Relaxed structures: amorphous Ga2Ge2O7 on GaN

The learned potential PET-MAD made the insulator by melting and quenching. DFT then relaxed each cell, the stacks only partly.

A periodic stack with two interfaces, and hydrogen caps where the channel is cut (Ga142Ge22H18N120O86), relaxed in r2SCAN:
388
Lattice="9.5674 5.5237 0 -9.5674 5.5237 0 0 0 48.5188" pbc="T T T"
Ga -1.636 2.753 0.043
Ga 4.778 2.794 0.047
Ga -3.184 5.482 0.04
Ga 6.351 5.504 0.097
Ga -6.358 5.559 0.14
Ga 4.765 8.266 0.081
N 0.021 7.367 0.534
N -0.029 1.827 0.601
N -7.982 4.632 0.626
N 1.552 4.606 0.608
N -3.206 7.35 0.608
N 3.153 7.381 0.636
N -1.59 10.11 0.634
N 3.187 1.877 0.685
N -4.794 4.593 0.702
N -1.568 4.584 0.654
N 4.763 4.605 0.69
N 6.351 7.351 0.695
Ga 0.008 7.359 2.525
Ga -0.003 1.839 2.575
Ga 3.189 1.854 2.617
Ga -4.779 4.602 2.625
Ga -1.578 4.603 2.584
Ga 1.581 4.608 2.555
Ga 4.776 4.605 2.614
Ga -3.19 7.365 2.578
Ga 3.178 7.367 2.584
Ga 6.375 7.365 2.624
Ga -1.59 10.121 2.584
Ga 1.587 10.125 2.588
N 0 0 3.237
N -4.784 2.762 3.237
N -1.595 2.762 3.237
N 1.595 2.762 3.237
N 4.784 2.762 3.237
N -6.378 5.524 3.237
N -3.189 5.524 3.237
N 0 5.524 3.237
N 3.189 5.524 3.237
N 6.378 5.524 3.237
N -1.595 8.286 3.237
N 1.595 8.286 3.237
Ga 0 0 5.194
Ga -4.784 2.762 5.194
Ga -1.595 2.762 5.194
Ga 1.595 2.762 5.194
Ga 4.784 2.762 5.194
Ga -6.378 5.524 5.194
Ga -3.189 5.524 5.194
Ga 0 5.524 5.194
Ga 3.189 5.524 5.194
Ga 6.378 5.524 5.194
Ga -1.595 8.286 5.194
Ga 1.595 8.286 5.194
N -3.189 1.841 5.835
N 0 1.841 5.835
N 3.189 1.841 5.835
N -7.973 4.603 5.835
N -4.784 4.603 5.835
N -1.595 4.603 5.835
N 1.595 4.603 5.835
N 4.784 4.603 5.835
N 7.973 4.603 5.835
N -3.189 7.365 5.835
N 0 7.365 5.835
N 3.189 7.365 5.835
Ga -3.189 1.841 7.792
Ga 0 1.841 7.792
Ga 3.189 1.841 7.792
Ga -7.973 4.603 7.792
Ga -4.784 4.603 7.792
Ga -1.595 4.603 7.792
Ga 1.595 4.603 7.792
Ga 4.784 4.603 7.792
Ga 7.973 4.603 7.792
Ga -3.189 7.365 7.792
Ga 0 7.365 7.792
Ga 3.189 7.365 7.792
N 0 0 8.432
N -4.784 2.762 8.432
N -1.595 2.762 8.432
N 1.595 2.762 8.432
N 4.784 2.762 8.432
N -6.378 5.524 8.432
N -3.189 5.524 8.432
N 0 5.524 8.432
N 3.189 5.524 8.432
N 6.378 5.524 8.432
N -1.595 8.286 8.432
N 1.595 8.286 8.432
Ga 0 0 10.389
Ga -4.784 2.762 10.389
Ga -1.595 2.762 10.389
Ga 1.595 2.762 10.389
Ga 4.784 2.762 10.389
Ga -6.378 5.524 10.389
Ga -3.189 5.524 10.389
Ga 0 5.524 10.389
Ga 3.189 5.524 10.389
Ga 6.378 5.524 10.389
Ga -1.595 8.286 10.389
Ga 1.595 8.286 10.389
N -3.189 1.841 11.029
N 0 1.841 11.029
N 3.189 1.841 11.029
N -7.973 4.603 11.029
N -4.784 4.603 11.029
N -1.595 4.603 11.029
N 1.595 4.603 11.029
N 4.784 4.603 11.029
N 7.973 4.603 11.029
N -3.189 7.365 11.029
N 0 7.365 11.029
N 3.189 7.365 11.029
H -3.189 1.841 12.049
H 0 1.841 12.049
H 3.189 1.841 12.049
H -7.973 4.603 12.049
H -1.595 4.603 12.049
H 4.784 4.603 12.049
H -3.189 7.365 12.049
H 0 7.365 12.049
H 3.189 7.365 12.049
H -3.189 1.841 16.009
H 0 1.841 16.009
H 3.189 1.841 16.009
H -7.973 4.603 16.009
H -1.595 4.603 16.009
H 4.784 4.603 16.009
H -3.189 7.365 16.009
H 0 7.365 16.009
H 3.189 7.365 16.009
N -3.189 1.841 17.029
N 0 1.841 17.029
N 3.189 1.841 17.029
N -7.973 4.603 17.029
N -4.784 4.603 17.029
N -1.595 4.603 17.029
N 1.595 4.603 17.029
N 4.784 4.603 17.029
N 7.973 4.603 17.029
N -3.189 7.365 17.029
N 0 7.365 17.029
N 3.189 7.365 17.029
Ga 0 0 17.669
Ga -4.784 2.762 17.669
Ga -1.595 2.762 17.669
Ga 1.595 2.762 17.669
Ga 4.784 2.762 17.669
Ga -6.378 5.524 17.669
Ga -3.189 5.524 17.669
Ga 0 5.524 17.669
Ga 3.189 5.524 17.669
Ga 6.378 5.524 17.669
Ga -1.595 8.286 17.669
Ga 1.595 8.286 17.669
N 0 0 19.626
N -4.784 2.762 19.626
N -1.595 2.762 19.626
N 1.595 2.762 19.626
N 4.784 2.762 19.626
N -6.378 5.524 19.626
N -3.189 5.524 19.626
N 0 5.524 19.626
N 3.189 5.524 19.626
N 6.378 5.524 19.626
N -1.595 8.286 19.626
N 1.595 8.286 19.626
Ga -3.189 1.841 20.266
Ga 0 1.841 20.266
Ga 3.189 1.841 20.266
Ga -7.973 4.603 20.266
Ga -4.784 4.603 20.266
Ga -1.595 4.603 20.266
Ga 1.595 4.603 20.266
Ga 4.784 4.603 20.266
Ga 7.973 4.603 20.266
Ga -3.189 7.365 20.266
Ga 0 7.365 20.266
Ga 3.189 7.365 20.266
N -3.189 1.841 22.223
N 0 1.841 22.223
N 3.189 1.841 22.223
N -7.973 4.603 22.223
N -4.784 4.603 22.223
N -1.595 4.603 22.223
N 1.595 4.603 22.223
N 4.784 4.603 22.223
N 7.973 4.603 22.223
N -3.189 7.365 22.223
N 0 7.365 22.223
N 3.189 7.365 22.223
Ga 0 0 22.863
Ga -4.784 2.762 22.863
Ga -1.595 2.762 22.863
Ga 1.595 2.762 22.863
Ga 4.784 2.762 22.863
Ga -6.378 5.524 22.863
Ga -3.189 5.524 22.863
Ga 0 5.524 22.863
Ga 3.189 5.524 22.863
Ga 6.378 5.524 22.863
Ga -1.595 8.286 22.863
Ga 1.595 8.286 22.863
N 0 0 24.82
N -4.784 2.762 24.82
N -1.595 2.762 24.82
N 1.595 2.762 24.82
N 4.784 2.762 24.82
N -6.378 5.524 24.82
N -3.189 5.524 24.82
N 0 5.524 24.82
N 3.189 5.524 24.82
N 6.378 5.524 24.82
N -1.595 8.286 24.82
N 1.595 8.286 24.82
Ga 3.188 1.841 25.443
Ga 1.581 4.598 25.421
Ga 7.974 4.603 25.434
Ga -3.189 7.368 25.447
Ga -3.187 1.842 25.454
Ga 0.008 1.838 25.464
Ga -4.79 4.603 25.483
Ga -1.58 4.61 25.495
Ga 4.77 4.612 25.485
Ga 0.021 7.358 25.52
Ga 3.196 7.377 25.467
Ga 1.598 10.12 25.471
N 1.56 4.553 27.302
N -3.152 1.825 27.4
N 0.033 1.816 27.423
N -6.358 7.368 27.375
N -3.182 7.387 27.401
N 3.255 7.403 27.395
N -1.604 10.112 27.37
N 1.608 10.117 27.398
N -4.791 4.619 27.468
N -1.561 4.629 27.46
N 4.739 4.638 27.501
N 0.051 7.376 27.541
Ga -1.555 2.764 28.007
Ga 1.625 2.769 27.994
Ga 4.769 2.768 28.026
Ga -3.171 5.542 28.01
Ga 6.395 5.511 28.002
Ga -6.416 5.554 28.045
Ga 3.063 5.575 28.016
Ga -1.575 8.285 27.988
Ga 0.015 11.014 28.012
Ga -4.735 2.761 28.071
Ga 0.13 5.523 28.236
Ga 1.7 8.288 28.207
O 1.929 6.04 29.415
O -1.513 2.491 29.846
O 1.902 3.078 29.813
O -0.048 10.631 29.808
O -4.189 2.798 29.875
O 6.666 5.445 29.92
O -3.297 5.739 29.883
O -6.678 5.953 29.891
O -4.785 8.123 29.888
O -1.849 8.413 29.9
O 2.373 8.733 29.86
O -0.27 4.982 30.076
Ge -1.445 10.044 30.618
Ga 1.612 4.757 30.718
Ga -3.25 7.428 30.684
Ga 3.196 2.166 30.777
Ga 6.404 7.054 30.84
Ga -4.001 4.358 30.938
Ge -7.007 4.502 30.971
Ge -1.041 3.684 31.06
O 3.293 4.688 31.466
O -2.511 4.036 31.936
O -5.492 4.538 31.865
O 0.424 3.656 32.067
O -1.877 1.539 32.184
O -8.104 4.828 32.251
O 5.104 6.944 32.303
O -1.435 9.85 32.3
O -3.575 7.612 32.394
O 3.066 1.947 32.563
Ge 3.837 5.768 32.732
Ga -7.512 6.15 33.346
O 2.413 6.417 33.414
Ga 8.492 5.715 33.465
O 0.391 1.394 33.596
Ga -3.001 2.165 33.584
O 4.737 4.557 33.752
Ge 0.375 3.215 33.873
O -2.404 5.86 34.107
Ge -3.306 7.297 34.076
O -1.362 2.988 34.354
Ga 3.64 3.11 34.392
O -0.032 4.929 34.433
O 6.879 6.036 34.471
O 0.19 7.657 34.565
O 1.918 3.376 34.657
O -3.691 3.485 34.658
Ga 1.266 6.218 34.837
O -4.92 7.14 34.786
O -2.517 8.719 34.793
O -0.26 10.379 35.019
Ge -1.763 4.592 35.094
O -7.18 5.887 35.163
Ge 5.529 5.222 35.389
Ge -0.813 8.721 35.383
O 4.586 6.727 35.581
Ge -4.598 2.875 36.044
O -6.095 3.741 36.146
O 4.147 4.138 36.079
Ge -5.687 5.513 36.104
Ga -8.748 5.7 36.31
O 1.847 5.996 36.513
O -4.034 5.291 36.567
O 0.302 1.85 36.761
O -1.486 4.602 36.768
O 6.474 5.09 37.012
O -0.866 8.807 37.117
Ge 2.985 4.95 37.256
O -3.399 7.758 37.286
O -3.554 2.505 37.448
O -6.086 6.382 37.657
O -8.275 4.831 37.839
Ge -2.461 9.063 37.803
O 2.139 3.678 38.118
Ge 0.69 2.733 38.201
Ga -2.284 3.79 38.205
Ga -4.06 6.393 38.277
Ga 5.664 6.364 38.271
O 3.986 5.779 38.407
Ge -7.135 5.596 38.904
O -0.713 3.295 39.011
O -3.403 4.804 39.181
O -2.325 9.318 39.497
O 1.319 1.513 39.554
O 6.802 6.576 39.632
O -4.511 7.004 39.936
O -6.287 4.782 40.132
Ge 7.408 5.208 40.51
Ga -4.476 5.385 40.725
O 9.116 5.316 40.895
Ge 0.381 1.298 41.152
O -0.781 2.444 41.618
O -2.854 4.747 41.94
O 6.386 4.893 41.868
O 1.639 1.084 42.316
Ga -1.211 3.996 42.389
O -5.147 5.67 42.57
O 0.035 4.852 43.324
Ge -6.69 6.017 43.337
Ge 6.366 5.052 43.582
Ga -3.5 5.281 43.577
O 4.843 5.564 44.236
O 7.698 6.041 44.167
O -0.329 8.714 44.326
O -3.19 8.966 44.323
O -2.166 6.436 44.407
O -6.218 7.342 44.391
O -2.131 3.862 44.507
O -7.334 4.763 44.461
O -4.564 4.28 44.746
Ga -0.714 5.14 44.937
Ge -1.835 8.082 44.956
Ga 0.656 9.683 45.457
Ga -6.077 4.081 45.828
Ge -3.238 3.671 45.928
Ga 4.667 4.914 45.915
Ga 7.779 6.257 45.943
Ge 3.196 1.908 46.104
O -0.004 5.414 46.531
O 9.378 5.461 46.567
O 1.9 8.852 46.605
O -2 2.45 46.705
O 1.684 2.456 46.706
O -4.765 2.943 46.743
O 4.523 2.973 46.667
O 3.256 5.59 46.73
O -1.613 8.275 46.659
O -3.003 5.157 46.796
O 6.317 5.407 46.761
O -6.095 5.772 46.791
Ga -0.025 5.503 48.325
Ga 1.617 8.32 48.428
Ga 1.571 2.775 48.513
Ga 3.15 5.523 48.504
Ga -1.611 8.263 48.459
Ga -0.009 11.036 48.483

A periodic stack with two interfaces, and hydrogen caps where the channel is cut (Ga142Ge22H18N120O86), relaxed in r2SCAN:
388
Lattice="9.5674 5.5237 0 -9.5674 5.5237 0 0 0 47.3623" pbc="T T T"
Ga -0.014 5.492 0.027
Ga 1.647 2.732 0.067
Ga -4.732 2.753 0.091
Ga 3.197 5.501 0.081
Ga 0.046 11.017 0.089
N 0.026 1.845 0.618
N -1.586 4.57 0.636
N 4.815 4.582 0.59
N -3.161 7.302 0.585
N -0.009 7.358 0.566
N -3.155 1.827 0.683
N -7.935 4.591 0.694
N -4.787 4.589 0.652
N 1.592 4.593 0.659
N 3.229 7.34 0.663
N -6.338 7.355 0.671
N -1.587 10.109 0.691
Ga -3.181 1.838 2.605
Ga -0.003 1.846 2.584
Ga -7.962 4.603 2.605
Ga -4.786 4.608 2.589
Ga -1.599 4.597 2.58
Ga 1.591 4.602 2.611
Ga 4.794 4.6 2.574
Ga -6.37 7.359 2.599
Ga -3.182 7.352 2.563
Ga -0.003 7.37 2.56
Ga 3.194 7.368 2.605
Ga -1.596 10.124 2.608
N 0 0 3.237
N -4.784 2.762 3.237
N -1.595 2.762 3.237
N 1.595 2.762 3.237
N 4.784 2.762 3.237
N -6.378 5.524 3.237
N -3.189 5.524 3.237
N 0 5.524 3.237
N 3.189 5.524 3.237
N 6.378 5.524 3.237
N -1.595 8.286 3.237
N 1.595 8.286 3.237
Ga 0 0 5.194
Ga -4.784 2.762 5.194
Ga -1.595 2.762 5.194
Ga 1.595 2.762 5.194
Ga 4.784 2.762 5.194
Ga -6.378 5.524 5.194
Ga -3.189 5.524 5.194
Ga 0 5.524 5.194
Ga 3.189 5.524 5.194
Ga 6.378 5.524 5.194
Ga -1.595 8.286 5.194
Ga 1.595 8.286 5.194
N -3.189 1.841 5.835
N 0 1.841 5.835
N 3.189 1.841 5.835
N -7.973 4.603 5.835
N -4.784 4.603 5.835
N -1.595 4.603 5.835
N 1.595 4.603 5.835
N 4.784 4.603 5.835
N 7.973 4.603 5.835
N -3.189 7.365 5.835
N 0 7.365 5.835
N 3.189 7.365 5.835
Ga -3.189 1.841 7.791
Ga 0 1.841 7.791
Ga 3.189 1.841 7.791
Ga -7.973 4.603 7.791
Ga -4.784 4.603 7.791
Ga -1.595 4.603 7.791
Ga 1.595 4.603 7.791
Ga 4.784 4.603 7.791
Ga 7.973 4.603 7.791
Ga -3.189 7.365 7.791
Ga 0 7.365 7.791
Ga 3.189 7.365 7.791
N 0 0 8.432
N -4.784 2.762 8.432
N -1.595 2.762 8.432
N 1.595 2.762 8.432
N 4.784 2.762 8.432
N -6.378 5.524 8.432
N -3.189 5.524 8.432
N 0 5.524 8.432
N 3.189 5.524 8.432
N 6.378 5.524 8.432
N -1.595 8.286 8.432
N 1.595 8.286 8.432
Ga 0 0 10.389
Ga -4.784 2.762 10.389
Ga -1.595 2.762 10.389
Ga 1.595 2.762 10.389
Ga 4.784 2.762 10.389
Ga -6.378 5.524 10.389
Ga -3.189 5.524 10.389
Ga 0 5.524 10.389
Ga 3.189 5.524 10.389
Ga 6.378 5.524 10.389
Ga -1.595 8.286 10.389
Ga 1.595 8.286 10.389
N -3.189 1.841 11.029
N 0 1.841 11.029
N 3.189 1.841 11.029
N -7.973 4.603 11.029
N -4.784 4.603 11.029
N -1.595 4.603 11.029
N 1.595 4.603 11.029
N 4.784 4.603 11.029
N 7.973 4.603 11.029
N -3.189 7.365 11.029
N 0 7.365 11.029
N 3.189 7.365 11.029
H -3.189 1.841 12.049
H 0 1.841 12.049
H 3.189 1.841 12.049
H -7.973 4.603 12.049
H -1.595 4.603 12.049
H 4.784 4.603 12.049
H -3.189 7.365 12.049
H 0 7.365 12.049
H 3.189 7.365 12.049
H -3.189 1.841 16.009
H 0 1.841 16.009
H 3.189 1.841 16.009
H -7.973 4.603 16.009
H -1.595 4.603 16.009
H 4.784 4.603 16.009
H -3.189 7.365 16.009
H 0 7.365 16.009
H 3.189 7.365 16.009
N -3.189 1.841 17.029
N 0 1.841 17.029
N 3.189 1.841 17.029
N -7.973 4.603 17.029
N -4.784 4.603 17.029
N -1.595 4.603 17.029
N 1.595 4.603 17.029
N 4.784 4.603 17.029
N 7.973 4.603 17.029
N -3.189 7.365 17.029
N 0 7.365 17.029
N 3.189 7.365 17.029
Ga 0 0 17.669
Ga -4.784 2.762 17.669
Ga -1.595 2.762 17.669
Ga 1.595 2.762 17.669
Ga 4.784 2.762 17.669
Ga -6.378 5.524 17.669
Ga -3.189 5.524 17.669
Ga 0 5.524 17.669
Ga 3.189 5.524 17.669
Ga 6.378 5.524 17.669
Ga -1.595 8.286 17.669
Ga 1.595 8.286 17.669
N 0 0 19.626
N -4.784 2.762 19.626
N -1.595 2.762 19.626
N 1.595 2.762 19.626
N 4.784 2.762 19.626
N -6.378 5.524 19.626
N -3.189 5.524 19.626
N 0 5.524 19.626
N 3.189 5.524 19.626
N 6.378 5.524 19.626
N -1.595 8.286 19.626
N 1.595 8.286 19.626
Ga -3.189 1.841 20.266
Ga 0 1.841 20.266
Ga 3.189 1.841 20.266
Ga -7.973 4.603 20.266
Ga -4.784 4.603 20.266
Ga -1.595 4.603 20.266
Ga 1.595 4.603 20.266
Ga 4.784 4.603 20.266
Ga 7.973 4.603 20.266
Ga -3.189 7.365 20.266
Ga 0 7.365 20.266
Ga 3.189 7.365 20.266
N -3.189 1.841 22.223
N 0 1.841 22.223
N 3.189 1.841 22.223
N -7.973 4.603 22.223
N -4.784 4.603 22.223
N -1.595 4.603 22.223
N 1.595 4.603 22.223
N 4.784 4.603 22.223
N 7.973 4.603 22.223
N -3.189 7.365 22.223
N 0 7.365 22.223
N 3.189 7.365 22.223
Ga 0 0 22.863
Ga -4.784 2.762 22.863
Ga -1.595 2.762 22.863
Ga 1.595 2.762 22.863
Ga 4.784 2.762 22.863
Ga -6.378 5.524 22.863
Ga -3.189 5.524 22.863
Ga 0 5.524 22.863
Ga 3.189 5.524 22.863
Ga 6.378 5.524 22.863
Ga -1.595 8.286 22.863
Ga 1.595 8.286 22.863
N 0 0 24.82
N -4.784 2.762 24.82
N -1.595 2.762 24.82
N 1.595 2.762 24.82
N 4.784 2.762 24.82
N -6.378 5.524 24.82
N -3.189 5.524 24.82
N 0 5.524 24.82
N 3.189 5.524 24.82
N 6.378 5.524 24.82
N -1.595 8.286 24.82
N 1.595 8.286 24.82
Ga -0.007 1.836 25.416
Ga -4.789 4.605 25.429
Ga 7.964 4.617 25.443
Ga -0.009 7.354 25.444
Ga -3.179 1.839 25.529
Ga 3.197 1.853 25.483
Ga -7.977 4.615 25.45
Ga -1.596 4.604 25.47
Ga 1.591 4.635 25.51
Ga 4.782 4.601 25.511
Ga -3.193 7.359 25.454
Ga 3.191 7.365 25.451
N -0.001 1.834 27.329
N -4.83 4.629 27.331
N -7.999 4.647 27.388
N -1.63 4.593 27.4
N 7.936 4.649 27.358
N -3.192 7.343 27.387
N -0.041 7.344 27.366
N 3.177 7.39 27.376
N 3.164 1.917 27.482
N 4.766 4.605 27.471
N -3.161 1.86 27.592
N 1.563 4.688 27.575
Ga 1.511 2.809 27.913
Ga -1.607 8.321 27.913
Ga 1.544 8.311 27.91
Ga -4.818 2.819 28.026
Ga -3.238 5.497 27.995
Ga 9.535 5.523 28.034
Ga -6.404 5.554 28.032
Ga -1.49 2.793 28.112
Ga -0.14 5.544 28.206
Ga 6.379 5.492 28.177
Ga 3.235 5.602 28.155
Ga -4.742 8.277 28.163
O -0.305 3.286 29.58
O 1.299 8.3 29.713
O -1.432 8.743 29.72
O -0.32 0.457 29.753
O -5.275 3.068 29.805
O -3.476 5.001 29.781
O -6.262 5.71 29.826
O -4.242 8.022 29.906
O 6.218 5.073 29.994
O -0.773 5.925 29.95
O 3.501 6.04 29.966
Ge -5.176 4.674 30.678
Ga -0.271 7.577 30.675
Ga 2.771 7.681 30.693
Ge -2.958 8.888 30.753
Ga -2.561 5.755 31.2
Ge -0.359 3.451 31.321
Ga 4.938 5.724 31.333
Ge -0.158 0.296 31.449
O 1.199 7.058 31.737
O 5.988 7.216 31.707
O -2.062 7.457 31.711
O 1.082 4.213 31.95
O 3.231 9.156 31.854
O -4.315 5.544 32.035
O -8.065 5.699 31.974
O -0.608 1.9 32.087
O -1.902 4.09 32.078
O 5.69 4.093 32.17
O -1.038 10.055 32.213
O 3.474 5.943 32.538
Ge 1.777 5.674 32.64
Ge -2.954 2.684 32.947
Ge -7.383 4.501 33.018
O -4.203 3.579 33.771
O 1.035 8.892 33.756
Ge 5.695 3.595 33.919
Ga -4.748 5.836 33.897
O -4.705 7.632 34.043
Ga -0.66 9.809 34.091
O -6.397 5.16 34.238
O 1.15 6.075 34.25
O -2.212 1.816 34.313
O -2.227 8.942 34.505
O 0.114 0.356 34.589
O 5.04 4.999 34.701
O 0.424 3.301 34.851
Ge -0.554 1.871 35.045
Ga 1.195 7.788 35.33
Ga 0.127 4.998 35.414
O -1.633 5.331 35.376
Ga -4.87 3.389 35.493
O -4.343 5.222 35.735
Ga 6.008 6.041 35.83
O -0.243 8.851 35.964
O 2.797 8.584 36.063
O 5.317 7.546 36.445
Ge -2.847 5.741 36.557
O 0.81 6.365 36.62
O -1.112 1.911 36.712
Ge -1.867 8.874 36.74
O 7.116 4.986 36.762
O -2.949 7.481 36.773
Ga 2.574 9.284 37.705
O -2.849 4.865 38.039
O 1.221 0.956 38.156
Ge -0.28 1.813 38.221
Ge 0.906 6.738 38.355
O 1.127 8.515 38.562
O -1.544 8.817 38.553
O -6.129 4.844 38.74
O 2.36 5.896 38.762
O -0.242 3.396 38.932
O -0.656 6.348 39.007
Ga -1.55 4.601 39.266
O -1.278 0.802 39.367
Ga -7.293 5.956 39.581
Ga -0.291 9.696 39.585
Ga -2.004 7.391 40.057
Ge 2.621 5.54 40.49
O -2.569 3.163 40.572
O 2.081 3.92 40.648
O -8.664 5.127 40.613
O -3.731 7.768 40.593
O -1.974 5.573 40.847
O -6.493 6.997 40.83
Ge -1.597 1.704 40.873
O 4.275 5.95 40.877
O 1.573 6.895 41.02
O -1.192 8.82 41.027
Ge -4.879 6.829 41.499
O -0.15 1.999 41.733
O -4.529 5.114 41.735
O 6.798 6.146 41.675
Ge -2.93 4.404 41.878
Ga 1.541 2.805 42
Ga 7.314 4.357 42.08
Ga 5.007 6.901 42.211
Ga -8.663 5.309 42.579
Ge 1.622 7.607 42.611
O 1.829 9.292 42.788
O -3.723 2.889 43.012
O 1.799 1.3 43.181
O 1.701 4.249 43.186
O 3.341 7.101 43.185
O -5.101 7.456 43.17
O -0.869 10.448 43.24
O -1.864 4.364 43.326
O 6.095 4.08 43.353
O -2.462 6.973 43.442
O 0.458 6.788 43.56
Ga -1.074 5.942 44.021
Ge -3.585 8.065 44.187
Ga -6.478 7.09 44.543
Ge -3.054 3.461 44.692
Ge 1.645 4.554 44.851
Ge 8.104 4.803 44.946
Ga 3.332 7.487 44.976
O -1.744 2.644 45.484
O -3.127 5.083 45.473
O 0.052 5.146 45.495
O -6.366 5.633 45.534
O 2.947 5.606 45.547
O 6.677 5.621 45.527
O -4.767 8.058 45.502
O -1.901 8.616 45.461
O 2.001 2.951 45.579
O 4.964 8.175 45.556
O 1.89 8.29 45.585
O 0.019 10.834 45.656
Ga -1.581 2.726 47.306
Ga -3.199 5.437 47.298
Ga -6.376 5.506 47.314
Ga 6.426 5.54 47.345
Ga -1.614 8.307 47.331
Ga -4.752 8.242 47.354
Ga 1.623 8.305 47.35
